Relaxed surfaces of Pr5CsRu9Si10Ir3Sb2 (Pmm2)

Miller indices refer to the conventional cell with roughly a = 4.2 Å, b = 4.2 Å, c = 32.6 Å. A slab's termination, or an adsorbate's site, needn't be the most stable one. Unless it was free, the lattice is the bulk crystal's, which may come from another functional.

A (001) slab (2 Cs, 6 Ir, 10 Pr, 18 Ru, 4 Sb and 20 Si atoms), relaxed in r2SCAN with the first 46 atoms held:
60
Lattice="5.9785 0 0 0.0029 5.9785 0 0 0 48.69" pbc="T T F"
Si 2.989 0 13.239
Si 0.001 2.989 13.239
Pr 0 0 14.576
Pr 2.991 2.989 14.576
Si 2.989 0 15.937
Si 0.001 2.989 15.937
Ru 1.495 1.495 17.009
Ru 4.485 1.495 17.007
Ru 1.497 4.484 17.007
Ru 4.486 4.484 17.009
Si 0 0 18.158
Si 2.991 2.989 18.158
Pr 2.989 0 19.442
Pr 0.001 2.989 19.442
Ir 0 0 20.654
Ir 2.991 2.989 20.654
Si 1.495 1.495 21.866
Si 4.485 1.495 21.863
Si 1.497 4.484 21.863
Si 4.486 4.484 21.866
Ir 2.989 0 23.078
Ir 0.001 2.989 23.078
Pr 0 0 24.284
Pr 2.991 2.989 24.284
Si 2.989 0 25.572
Si 0.001 2.989 25.572
Ru 1.495 1.495 26.733
Ru 4.485 1.495 26.732
Ru 1.497 4.484 26.732
Ru 4.486 4.484 26.733
Si 0 0 27.799
Si 2.991 2.989 27.799
Pr 2.989 0 29.123
Pr 0.001 2.989 29.123
Si 0 0 30.49
Si 2.991 2.989 30.49
Ir 1.495 1.495 31.632
Ru 4.485 1.495 31.63
Ru 1.497 4.484 31.63
Ir 4.486 4.484 31.632
Si 2.989 0 32.786
Si 0.001 2.989 32.786
Pr 0 0 34.145
Pr 2.991 2.989 34.145
Si 2.989 0 35.46
Si 0.001 2.989 35.46
Cs 0.001 2.989 8.519
Sb 0 0 10.683
Sb 2.991 2.989 10.683
Ru 1.5 1.49 12.176
Ru 4.48 1.49 12.177
Ru 1.502 4.489 12.177
Ru 4.481 4.489 12.176
Ru 1.489 1.501 36.526
Ru 4.491 1.501 36.527
Ru 1.491 4.478 36.527
Ru 4.492 4.478 36.526
Sb 0 0 38.025
Sb 2.991 2.989 38.025
Cs 2.989 0 40.185

A (115) slab (4 Cs, 12 Ir, 20 Pr, 36 Ru, 8 Sb and 40 Si atoms), relaxed in r2SCAN with the first 49 atoms held:
120
Lattice="5.9785 0 0 -2.9819 35.5995 0 0 0 27.6319" pbc="T T F"
Ru 1.49 6.793 11.833
Ru 4.479 6.791 11.832
Ru -1.497 20.911 11.776
Ru 1.492 20.913 11.777
Ir 2.988 24.848 11.951
Cs -0.004 11.026 12.144
Pr -0.003 18.078 12.112
Pr -0.006 4.004 12.189
Si 0 32.589 12.238
Ru 1.488 1.093 12.489
Ir 4.477 1.095 12.49
Ru 1.491 15.272 12.461
Ru 4.48 15.269 12.46
Si 2.983 5.197 12.741
Si 2.986 19.313 12.684
Pr 2.989 33.791 12.794
Ir -0.001 27.049 12.969
Ru -1.495 30.994 13.147
Ru 1.494 30.992 13.146
Sb 2.985 13.292 13.192
Si 0 35.031 13.367
Pr 2.988 28.144 13.475
Si -0.003 21.328 13.616
Sb -0.006 7.518 13.815
Si -1.497 25.318 13.815
Si 1.492 25.321 13.816
Si -0.001 29.313 14.016
Pr 2.986 22.494 14.155
Si -0.007 1.515 14.332
Si -0.004 15.609 14.264
Ru 1.488 5.536 14.545
Ru 4.477 5.538 14.546
Ru -1.498 19.658 14.49
Ru 1.491 19.656 14.489
Ir -0.003 23.593 14.664
Pr 2.985 16.823 14.825
Pr 2.982 2.749 14.902
Cs 2.983 9.771 14.857
Si 2.988 31.334 14.951
Ru 1.49 14.014 15.173
Ru 4.479 14.017 15.174
Ir -1.495 35.44 15.203
Ru 1.494 35.438 15.203
Si -0.004 18.058 15.397
Si -0.007 3.942 15.454
Pr -0.001 32.536 15.507
Ir 2.986 25.794 15.682
Ru -1.497 29.737 15.859
Ru 1.492 29.739 15.86
Sb 0 9.388 8.08
Si -0.002 23.767 8.383
Cs 2.988 12.179 8.771
Pr 2.987 24.936 8.864
Si -0.036 3.931 9.06
Si -0.002 18.105 9.054
Ru -1.565 22.167 9.133
Ru 1.561 22.167 9.133
Ru 1.705 7.867 9.201
Ru 4.27 7.872 9.202
Ir -0.001 25.952 9.268
Pr 2.985 5.105 9.419
Pr 2.987 19.345 9.39
Si 2.981 33.869 9.674
Ru 1.626 16.623 9.805
Ru 4.348 16.623 9.805
Ru 4.474 2.34 9.923
Ir 1.456 2.376 9.943
Si -0.002 20.575 9.941
Si -0.003 6.371 10.027
Pr -0.016 35.032 10.036
Sb -0.003 14.653 10.403
Ir 2.989 28.21 10.512
Ru -1.513 32.276 10.516
Ru 1.509 32.272 10.515
Si -0.008 0.65 10.648
Pr -0.002 29.495 10.65
Si 2.987 22.614 10.961
Si -1.403 26.579 11.064
Si 1.4 26.58 11.064
Sb 2.986 8.839 11.214
Si 2.988 30.558 11.276
Pr -0.001 23.72 11.436
Si 2.986 2.771 11.661
Si 2.987 16.941 11.68
Sb -0.006 11.971 15.775
Si 2.991 33.751 16.014
Pr -0.002 26.897 16.157
Si 2.985 20.052 16.324
Sb 2.98 6.133 16.612
Si -1.445 24.092 16.577
Si 1.44 24.092 16.576
Si 2.987 28.038 16.669
Si 2.983 14.435 16.978
Si 2.982 0.219 17.051
Ru -1.499 18.406 17.13
Ru 1.49 18.406 17.13
Pr -0.003 21.149 17.062
Ru 1.408 4.144 17.253
Ru 4.553 4.145 17.253
Ir 2.987 22.304 17.264
Pr -0.005 15.702 17.589
Pr -0.022 1.407 17.66
Si 0 30.137 17.682
Ir 1.466 34.082 17.748
Ru 1.271 12.936 17.8
Ru 4.696 12.936 17.8
Ru -1.497 34.115 17.764
Si 2.977 2.61 18.001
Si 2.984 16.824 17.959
Cs -0.007 8.631 18.234
Pr 2.992 31.357 18.255
Ru -1.559 28.543 18.5
Ru 1.558 28.547 18.502
Ir -0.001 24.547 18.573
Si -0.029 32.531 18.642
Pr 2.989 25.882 18.831
Sb 2.983 11.399 18.887
Si -1.771 23.12 19.096
Si 1.77 23.122 19.097
Si 0 26.895 19.165

A (114) slab (4 Cs, 12 Ir, 20 Pr, 36 Ru, 8 Sb and 40 Si atoms), relaxed in r2SCAN with the first 50 atoms held:
120
Lattice="5.9785 0 0 0.0059 34.4515 0 0 0 29.0703" pbc="T T F"
Sb 2.985 9.843 12.279
Si 5.973 1.747 12.47
Pr 5.976 19.199 12.554
Ru 1.494 32.155 12.567
Ru 4.483 32.156 12.568
Ir 5.977 28.209 12.701
Si 2.986 20.475 13.026
Cs 5.974 12.172 13.141
Ru 1.491 16.429 13.122
Ru 4.48 16.426 13.121
Pr 2.988 29.341 13.12
Ru 1.49 7.927 13.164
Ru 4.479 7.925 13.163
Si 2.983 3.9 13.267
Si 5.977 30.549 13.567
Pr 5.973 5.175 13.739
Si 1.492 26.554 13.682
Si 4.482 26.551 13.681
Si 5.976 22.558 13.797
Sb 2.985 14.513 14.007
Si 2.983 6.408 14.195
Pr 2.986 23.762 14.243
Ru 1.488 2.297 14.267
Ir 4.477 2.299 14.268
Si 2.988 32.637 14.339
Ir 5.976 24.898 14.663
Ru 1.491 20.96 14.799
Ru 4.48 20.961 14.8
Pr 5.977 33.879 14.799
Si 5.974 16.907 14.893
Sb 5.973 8.806 15.082
Si 2.982 0.709 15.273
Pr 2.985 18.161 15.357
Ru 1.492 31.119 15.371
Ru 4.482 31.117 15.371
Ir 2.986 27.172 15.504
Si 5.974 19.438 15.83
Cs 2.983 11.134 15.944
Ru 1.49 15.389 15.925
Ru 4.479 15.391 15.926
Pr 5.976 28.303 15.923
Ru 1.488 6.888 15.966
Ru 4.477 6.89 15.967
Si 5.971 2.863 16.07
Si 2.986 29.511 16.37
Pr 2.982 4.137 16.542
Si 1.491 25.514 16.484
Si 4.48 25.516 16.485
Si 2.985 21.52 16.6
Sb 5.973 13.476 16.811
Si 5.975 24.533 8.366
Pr 2.985 25.807 8.736
Ir 5.975 26.786 8.981
Sb 5.976 10.16 9.146
Ru 1.585 23.045 9.279
Ru 4.387 23.045 9.279
Si 5.976 18.987 9.502
Cs 2.986 13.038 9.674
Pr 2.986 20.238 9.743
Ru 1.514 33.076 9.892
Ru 4.455 33.077 9.891
Pr 5.975 30.596 10.122
Si 5.975 21.521 10.186
Ir 2.986 29.116 10.248
Ru 1.684 8.721 10.385
Ru 4.289 8.724 10.386
Ru 1.621 17.565 10.372
Ru 4.352 17.564 10.372
Si 5.941 4.872 10.609
Si 1.292 27.613 10.767
Si 4.681 27.613 10.768
Si 2.987 31.491 10.758
Pr 2.985 6.052 10.874
Sb 5.976 15.645 11.119
Si 2.986 23.694 11.077
Si 5.976 7.346 11.399
Pr 5.975 24.778 11.434
Si 5.973 33.69 11.532
Ir 1.451 3.39 11.605
Ru 4.481 3.352 11.59
Pr 2.969 0.457 11.773
Ir 2.986 26.106 11.762
Ru 1.49 22.005 11.987
Ru 4.482 22.005 11.987
Si 2.987 18.031 12.211
Si 5.97 5.282 16.865
Ir 1.494 1.299 17.048
Ru 4.474 1.295 17.044
Si 5.976 31.642 17.13
Pr 5.976 22.656 17.217
Ir 2.987 23.795 17.37
Ru 1.49 19.938 17.529
Ru 4.479 19.937 17.529
Pr 2.982 32.945 17.522
Si 2.983 15.985 17.685
Sb 2.981 7.659 17.974
Si 5.98 34.143 17.995
Pr 5.973 17.298 18.207
Ru 1.482 30.135 18.212
Ru 4.498 30.132 18.213
Si 2.984 18.427 18.475
Ir 5.978 26.099 18.454
Ru 1.363 5.725 18.704
Ru 4.602 5.727 18.705
Ru 1.289 14.62 18.703
Ru 4.678 14.621 18.703
Pr 2.99 27.487 18.708
Si 2.984 1.843 18.868
Si 5.982 28.432 18.895
Si 1.762 24.745 19.119
Si 4.215 24.744 19.119
Pr 5.96 3.026 19.398
Cs 5.972 10.318 19.418
Si 2.979 4.307 19.599
Ru 1.475 0.208 19.714
Ir 4.458 0.172 19.697
Si 2.991 30.834 19.84
Sb 2.984 13.17 19.918
Pr 5.983 31.945 20.301
Si 2.963 33.132 20.696

A (111) slab (4 Cs, 12 Ir, 20 Pr, 36 Ru, 8 Sb and 40 Si atoms), relaxed in r2SCAN with the first 51 atoms held:
120
Lattice="5.9785 0 0 -2.9878 32.448 0 0 0 29.6335" pbc="T T F"
Pr -0.003 22.037 12.431
Ru 1.491 6.707 12.514
Ir 4.48 6.709 12.514
Si 2.986 23.392 12.556
Si -0.003 25.603 12.761
Pr 2.986 26.882 12.879
Ru 1.491 11.582 12.965
Ru 4.48 11.584 12.965
Ir -0.003 28.088 12.991
Ir 2.986 30.502 13.214
Pr -0.003 31.703 13.325
Si -0.004 0.538 13.444
Si 2.985 2.755 13.649
Ru -1.498 19.506 13.698
Ru 1.491 19.509 13.698
Pr -0.004 4.074 13.771
Si 2.985 5.435 13.897
Si -0.004 7.721 14.108
Ru -1.498 24.321 14.143
Ru 1.491 24.319 14.143
Pr 2.985 9.074 14.234
Si -0.004 10.384 14.355
Sb 2.985 12.929 14.59
Si -1.498 29.157 14.591
Si 1.491 29.154 14.59
Cs -0.004 15.402 14.819
Ru 1.49 1.556 15.039
Ru 4.479 1.554 15.039
Sb 2.985 17.888 15.049
Si -0.004 20.43 15.284
Pr 2.985 21.761 15.407
Ir 1.49 6.434 15.49
Ru 4.479 6.432 15.49
Si -0.004 23.116 15.533
Si 2.985 25.328 15.737
Ru 1.49 11.308 15.941
Ru 4.479 11.306 15.941
Pr -0.004 26.606 15.856
Ir 2.985 27.813 15.967
Ir -0.004 30.226 16.191
Pr 2.985 31.428 16.302
Si 2.983 0.262 16.42
Si -0.006 2.48 16.626
Pr 2.983 3.798 16.748
Ru -1.5 19.233 16.675
Ru 1.49 19.231 16.674
Si -0.006 5.159 16.873
Si 2.983 7.446 17.085
Ru -1.5 24.044 17.12
Ru 1.49 24.045 17.12
Pr -0.006 8.799 17.21
Ru -1.543 24.894 8.386
Ru 1.511 24.92 8.396
Si 1.534 29.73 8.979
Pr 2.988 22.481 9.375
Si 0 21.076 9.552
Si -0.008 23.638 9.582
Pr -0.015 27.072 9.731
Si 2.987 25.963 9.864
Ru 1.594 11.582 10.115
Ru 4.388 11.577 10.116
Ir 3.047 28.394 10.059
Ir -0.094 30.798 10.178
Pr 3.02 32.078 10.423
Si 3.005 0.65 10.641
Ru -1.641 19.915 10.742
Ru 1.638 19.915 10.744
Si -0.007 3.194 10.844
Pr 2.974 4.37 10.884
Si 0.004 5.532 11.096
Cs 2.987 15.661 11.089
Pr 0.002 9.403 11.175
Ru -1.493 24.611 11.199
Ru 1.483 24.604 11.197
Si 2.967 8.039 11.348
Sb -0.001 13.111 11.446
Si 2.988 10.467 11.522
Si -1.453 29.45 11.578
Si 1.455 29.444 11.594
Sb -0.002 18.266 11.942
Ru 1.497 1.834 12.014
Ru 4.467 1.836 12.017
Si 2.988 20.835 12.411
Si 2.982 10.103 17.351
Sb -0.007 12.614 17.637
Si -1.48 28.892 17.58
Si 1.452 28.87 17.61
Sb -0.008 17.474 17.906
Ru 1.495 1.29 17.984
Ru 4.482 1.281 17.985
Cs 2.982 15.069 17.97
Si 2.984 20.158 18.283
Si 2.979 22.737 18.322
Ru 1.478 6.16 18.417
Ir 4.483 6.155 18.416
Pr -0.008 21.528 18.381
Si -0.022 25.216 18.526
Pr 2.942 26.277 18.764
Ru 1.507 10.998 19.006
Ru 4.454 10.999 19.007
Ir 0.051 27.519 18.979
Ir 2.91 29.961 19.131
Si 2.987 32.39 19.338
Pr 0.007 31.258 19.446
Ru -1.288 19.001 19.531
Ru 1.275 19.003 19.528
Si 2.991 2.246 19.577
Si 2.995 4.851 19.773
Pr -0.004 3.485 19.902
Si -0.033 7.189 20.02
Si -0.011 9.698 20.135
Pr 2.968 8.331 20.224
Si -1.542 28.629 20.199
Ru 1.483 0.99 20.788
Ru 4.523 1.025 20.801
Sb 2.981 12.03 20.803
Sb 2.98 17.881 21.06
Ir 1.486 5.898 21.189
Ru 4.458 5.903 21.221
Cs -0.008 15.057 21.273

A (114) slab (4 Cs, 12 Ir, 20 Pr, 36 Ru, 8 Sb and 40 Si atoms), relaxed in r2SCAN with the first 50 atoms held:
120
Lattice="5.9785 0 0 0.0059 34.4515 0 0 0 29.1683" pbc="T T F"
Sb 2.985 9.843 12.279
Si 5.973 1.747 12.47
Pr 5.976 19.199 12.554
Ru 1.494 32.155 12.567
Ru 4.483 32.156 12.568
Ir 5.977 28.209 12.701
Si 2.986 20.475 13.026
Cs 5.974 12.172 13.141
Ru 1.491 16.429 13.122
Ru 4.48 16.426 13.121
Pr 2.988 29.341 13.12
Ru 1.49 7.927 13.164
Ru 4.479 7.925 13.163
Si 2.983 3.9 13.267
Si 5.977 30.549 13.567
Pr 5.973 5.175 13.739
Si 1.492 26.554 13.682
Si 4.482 26.551 13.681
Si 5.976 22.558 13.797
Sb 2.985 14.513 14.007
Si 2.983 6.408 14.195
Pr 2.986 23.762 14.243
Ru 1.488 2.297 14.267
Ir 4.477 2.299 14.268
Si 2.988 32.637 14.339
Ir 5.976 24.898 14.663
Ru 1.491 20.96 14.799
Ru 4.48 20.961 14.8
Pr 5.977 33.879 14.799
Si 5.974 16.907 14.893
Sb 5.973 8.806 15.082
Si 2.982 0.709 15.273
Pr 2.985 18.161 15.357
Ru 1.492 31.119 15.371
Ru 4.482 31.117 15.371
Ir 2.986 27.172 15.504
Si 5.974 19.438 15.83
Cs 2.983 11.134 15.944
Ru 1.49 15.389 15.925
Ru 4.479 15.391 15.926
Pr 5.976 28.303 15.923
Ru 1.488 6.888 15.966
Ru 4.477 6.89 15.967
Si 5.971 2.863 16.07
Si 2.986 29.511 16.37
Pr 2.982 4.137 16.542
Si 1.491 25.514 16.484
Si 4.48 25.516 16.485
Si 2.985 21.52 16.6
Sb 5.973 13.476 16.811
Si 5.975 24.557 8.375
Pr 2.986 25.813 8.736
Ir 5.975 26.811 8.973
Sb 5.978 10.162 9.144
Ru 1.585 23.056 9.277
Ru 4.387 23.056 9.278
Si 5.975 19.008 9.5
Cs 2.988 13.038 9.69
Pr 2.986 20.255 9.739
Ir 2.988 29.1 10.138
Si 5.975 21.533 10.187
Ru 1.681 8.721 10.387
Ru 4.293 8.726 10.387
Ru 1.618 17.584 10.375
Ru 4.355 17.584 10.375
Pr 5.977 30.439 10.409
Si 5.943 4.871 10.612
Si 1.3 27.61 10.762
Si 4.674 27.608 10.765
Pr 2.986 6.048 10.877
Si 2.988 31.32 10.925
Sb 5.976 15.657 11.114
Si 2.986 23.706 11.076
Si 5.975 7.348 11.398
Pr 5.976 24.783 11.433
Ru 4.481 3.345 11.586
Ir 1.452 3.381 11.6
Si 5.974 33.754 11.746
Ir 2.986 26.122 11.77
Pr 2.965 0.531 11.942
Ru 1.492 22.008 11.988
Ru 4.48 22.008 11.988
Si 2.987 18.032 12.216
Si 5.97 5.279 16.871
Ir 1.499 1.293 17.044
Ru 4.471 1.29 17.041
Pr 5.975 22.604 17.011
Si 5.974 31.628 17.128
Ru 1.499 19.925 17.523
Ru 4.471 19.925 17.523
Ir 2.986 23.851 17.586
Pr 2.979 32.875 17.586
Si 2.984 15.982 17.685
Sb 2.98 7.645 17.981
Si 5.982 34.12 17.989
Ru 1.5 30.125 18.142
Ru 4.478 30.12 18.141
Pr 5.973 17.303 18.205
Ir 5.976 26.347 18.273
Si 2.984 18.407 18.46
Ru 1.365 5.708 18.71
Ru 4.603 5.715 18.712
Ru 1.291 14.614 18.701
Ru 4.676 14.615 18.702
Si 2.984 1.815 18.877
Si 1.265 24.522 19.004
Si 4.708 24.521 19.004
Pr 2.987 27.351 19.006
Si 5.979 28.58 19.202
Pr 5.961 3.006 19.386
Cs 5.972 10.314 19.42
Si 2.985 4.289 19.604
Ir 4.462 0.148 19.689
Ru 1.473 0.185 19.704
Sb 2.984 13.158 19.91
Si 2.991 30.728 19.913
Pr 5.975 31.755 20.468
Si 2.96 33.137 20.702
Ru 1.506 29.227 20.839
Ru 4.478 29.232 20.843

A (112) slab (4 Cs, 12 Ir, 20 Pr, 36 Ru, 8 Sb and 40 Si atoms), relaxed in r2SCAN with the first 48 atoms held:
120
Lattice="5.9785 0 0 0.0029 32.8585 0 0 0 29.2411" pbc="T T F"
Pr 2.986 26.002 12.258
Ru 1.491 18.585 12.406
Ru 4.48 18.582 12.405
Ir 5.976 27.193 12.478
Sb 2.985 11.952 12.698
Ir 2.986 29.577 12.919
Ir 1.49 5.402 13.006
Ru 4.479 5.4 13.006
Pr 5.976 30.763 13.139
Cs 5.974 14.394 13.15
Ru 1.491 23.336 13.285
Ru 4.48 23.337 13.285
Si 2.986 32.03 13.373
Sb 2.985 16.849 13.604
Si 5.973 1.361 13.778
Ru 1.49 10.215 13.897
Ru 4.479 10.213 13.896
Pr 2.983 2.663 14.019
Si 5.974 19.359 14.069
Si 1.491 28.11 14.168
Si 4.48 28.113 14.169
Si 5.973 4.007 14.268
Pr 2.985 20.674 14.312
Si 5.974 22.012 14.56
Si 2.983 6.265 14.686
Pr 5.973 7.601 14.933
Si 2.985 24.195 14.964
Ru 1.488 0.039 15.054
Ru 4.477 0.041 15.054
Si 2.983 8.894 15.172
Pr 5.974 25.458 15.197
Ru 1.49 18.038 15.344
Ru 4.479 18.041 15.345
Ir 2.985 26.649 15.418
Sb 5.973 11.408 15.638
Ru 1.488 4.856 15.945
Ir 4.477 4.858 15.946
Ir 5.974 29.033 15.859
Cs 2.983 13.85 16.089
Pr 2.985 30.22 16.078
Ru 1.49 22.793 16.224
Ru 4.479 22.792 16.224
Si 5.974 31.486 16.313
Sb 5.973 16.305 16.544
Si 2.982 0.817 16.718
Ru 1.488 9.669 16.836
Ru 4.477 9.671 16.836
Pr 5.971 2.119 16.959
Si 5.975 20.468 8.368
Pr 2.986 21.752 8.552
Si 5.975 22.916 8.836
Ru 1.478 1.023 9.349
Ru 4.48 1.021 9.348
Si 2.986 25.375 9.285
Pr 5.974 26.524 9.433
Ru 1.623 19.219 9.505
Ru 4.35 19.219 9.504
Sb 0.003 11.835 9.579
Cs 2.988 14.691 9.609
Ir 2.986 27.697 9.583
Pr 2.983 31.428 10.052
Ru 1.474 5.849 10.246
Ir 5.974 30.083 10.208
Ir 4.496 5.84 10.278
Ru 1.485 23.886 10.312
Ru 4.488 23.886 10.312
Si 5.973 32.497 10.471
Sb 5.976 17.455 10.572
Si 2.981 1.906 10.874
Pr 5.965 3.201 10.878
Ru 1.681 10.573 11.001
Ru 4.298 10.578 11.002
Si 2.987 19.991 11.232
Si 1.56 28.659 11.2
Si 4.411 28.66 11.201
Si 2.963 4.48 11.347
Pr 5.975 21.11 11.441
Si 2.986 22.567 11.632
Si 0.015 6.814 11.758
Pr 2.994 7.983 11.832
Si 5.975 24.758 12.029
Ru 1.485 0.561 12.144
Ru 4.478 0.56 12.144
Si 5.976 9.394 12.233
Si 2.983 18.867 17.005
Si 2.982 3.441 17.184
Si 1.545 27.6 17.157
Si 4.425 27.599 17.157
Pr 5.973 20.271 17.392
Si 2.984 21.423 17.476
Si 5.973 5.734 17.578
Pr 2.975 7.13 17.782
Si 5.973 23.652 17.893
Si 5.966 8.259 17.995
Ru 1.504 32.371 18.044
Ru 4.47 32.372 18.044
Ru 1.308 17.673 18.239
Ru 4.659 17.673 18.239
Ir 5.974 26.041 18.245
Pr 2.985 24.783 18.388
Sb 2.98 10.817 18.66
Ir 1.486 4.333 18.865
Ru 4.478 4.328 18.866
Ru 1.503 22.311 19.018
Ru 4.465 22.311 19.018
Ir 2.985 28.457 19.005
Pr 5.978 29.865 18.966
Si 2.99 30.83 19.009
Si 0 0.491 19.544
Cs 5.971 13.571 19.626
Ru 1.335 9.055 19.72
Ru 4.622 9.059 19.722
Sb 2.983 16.404 19.653
Pr 2.998 1.636 19.811
Si 5.966 2.83 19.924
Si 1.21 27.224 19.867
Si 4.762 27.228 19.867
Si 3.002 5.371 20.304
Pr 5.96 6.498 20.644
Si 2.977 7.793 20.818

A (113) slab (4 Cs, 12 Ir, 20 Pr, 36 Ru, 8 Sb and 40 Si atoms), relaxed in r2SCAN with the first 49 atoms held:
120
Lattice="5.9785 0 0 -2.9849 33.5314 0 0 0 29.6347" pbc="T T F"
Pr 2.983 1.544 12.438
Cs -0.004 13.305 12.6
Pr 2.986 24.947 12.729
Si -0.006 2.861 12.804
Ru 1.49 9.077 12.978
Ru 4.479 9.075 12.977
Ir -0.003 26.115 13.053
Ru -1.497 32.371 13.239
Ru 1.492 32.373 13.239
Sb 2.985 15.711 13.268
Si 2.983 5.073 13.418
Ru -1.498 22.202 13.519
Ru 1.491 22.201 13.518
Ir 2.986 28.45 13.702
Pr -0.006 6.383 13.781
Si -0.004 18.171 13.951
Pr -0.003 29.613 14.024
Si 2.983 7.65 14.133
Pr 2.985 19.459 14.308
Si 2.986 30.854 14.369
Ru 1.488 3.559 14.549
Ir 4.477 3.561 14.549
Si -0.004 20.771 14.672
Sb -0.006 10.113 14.817
Si -1.498 26.883 14.818
Si 1.491 26.88 14.817
Si -0.003 33 14.964
Ru 1.49 16.744 15.106
Ru 4.479 16.746 15.107
Pr -0.007 0.744 15.318
Si 2.985 22.91 15.266
Cs 2.983 12.506 15.481
Pr -0.004 24.148 15.61
Si 2.982 2.061 15.684
Ru 1.488 8.276 15.858
Ru 4.477 8.278 15.858
Ir 2.985 25.315 15.934
Sb -0.006 14.912 16.148
Ru -1.498 31.573 16.119
Ru 1.491 31.571 16.119
Si -0.007 4.274 16.298
Ru -1.5 21.402 16.399
Ru 1.49 21.403 16.399
Ir -0.004 27.651 16.582
Pr 2.982 5.583 16.662
Si 2.983 17.371 16.831
Pr 2.985 28.814 16.905
Si -0.007 6.85 17.013
Pr -0.006 18.66 17.189
Si -0.004 19.772 8.363
Pr 2.986 21.031 8.666
Sb -0.002 11.052 8.857
Cs 2.987 13.894 9.079
Si -0.004 22.167 9.051
Ru -1.63 18.424 9.378
Ru 1.623 18.424 9.378
Si 2.986 24.57 9.711
Pr -0.004 25.713 9.964
Ru 1.704 9.729 10.207
Ru 4.269 9.733 10.207
Ir 2.987 26.856 10.206
Sb -0.004 16.559 10.262
Ru -1.467 33.079 10.517
Ru 1.461 33.08 10.517
Ru -1.49 23.002 10.608
Ru 1.483 23.002 10.607
Si -0.039 5.833 10.689
Pr 2.984 7.044 10.858
Pr 2.986 30.588 10.97
Ir -0.003 29.189 11.065
Si 2.986 19.024 11.174
Si -0.004 8.38 11.261
Pr -0.004 20.133 11.483
Si -0.002 31.576 11.504
Ir 1.449 4.435 11.805
Ru 4.481 4.394 11.791
Si 2.986 21.572 11.806
Si -1.578 27.688 11.905
Si 1.572 27.688 11.904
Sb 2.986 10.998 12.046
Si -0.007 0.298 12.086
Ru -1.488 17.511 12.194
Ru 1.479 17.512 12.194
Si -0.003 23.727 12.393
Si -0.004 30.053 17.265
Ir 1.497 2.798 17.403
Ru 4.473 2.794 17.399
Si 2.984 19.901 17.498
Sb 2.981 9.229 17.788
Si -1.555 26.113 17.751
Si 1.548 26.113 17.751
Si 2.985 32.241 17.83
Ru -1.324 16.088 17.973
Ru 1.313 16.088 17.973
Pr 2.976 0.04 18.112
Si -0.005 22.102 18.141
Si -0.004 1.277 18.481
Ru 1.402 7.381 18.75
Pr 2.986 23.165 18.745
Ir -0.003 24.461 18.688
Ru 4.564 7.382 18.75
Cs -0.007 11.871 18.996
Ru -1.511 30.829 19.037
Ru 1.508 30.827 19.038
Ru -1.499 20.629 19.105
Ru 1.488 20.63 19.105
Si 2.985 3.497 19.17
Sb 2.983 14.696 19.268
Pr -0.019 4.741 19.598
Si 2.98 5.992 19.723
Ir 2.987 26.825 19.66
Pr 0 28.224 19.764
Si 2.991 29.191 19.874
Ir 4.461 1.904 20.137
Ru 1.472 1.943 20.151
Si -1.219 25.51 20.398
Si 1.214 25.508 20.399
Si 0 31.671 20.597
Pr 2.992 32.812 20.961
Si 2.956 0.504 21.254
